Relaxed surfaces of TeSb2S2O14 (C2/m)

Miller indices refer to the conventional cell with roughly a = 12.3 Å, b = 7.1 Å, c = 7.0 Å, beta = 126.0°. A slab's termination, or an adsorbate's site, needn't be the most stable one. Unless it was free, the lattice is the bulk crystal's, which may come from another functional.

A (001) slab (28 O, 4 S, 4 Sb and 2 Te atoms), relaxed in r2SCAN+rVV10:
38
Lattice="7.0242 0 0 -3.5121 6.1086 0 0 0 28.149" pbc="T T F"
O 3.512 2.068 7.134
S 3.512 2.121 8.538
O 3.512 0.698 9.115
O 2.293 2.816 9.086
O 4.731 2.816 9.086
O 0 2.539 10.586
O -1.366 5.006 10.567
O 1.366 5.006 10.567
Te 3.512 0.097 11.047
Sb -1.757 3.148 11.048
Sb 1.757 3.148 11.048
O 2.15 1.294 11.536
O 4.874 1.294 11.536
O 3.512 3.752 11.517
O -1.22 3.481 13.018
O 1.22 3.481 13.018
O 0 5.6 12.988
O 0 0.097 13.183
S 0 4.178 13.559
S 0 0.147 14.59
O 0 4.229 14.966
O 1.22 0.845 15.131
O 5.804 0.845 15.131
O 3.512 4.833 15.161
O 3.512 0.573 16.632
O 2.15 3.031 16.613
O 4.874 3.031 16.613
Sb 1.757 1.178 17.101
Sb 5.267 1.178 17.101
Te 3.512 4.228 17.102
O 0 1.786 17.563
O -2.146 5.428 17.581
O 2.146 5.428 17.581
O 3.512 3.627 19.034
O 2.293 1.509 19.063
O 4.731 1.509 19.063
S 3.512 2.204 19.611
O 3.512 2.257 21.015
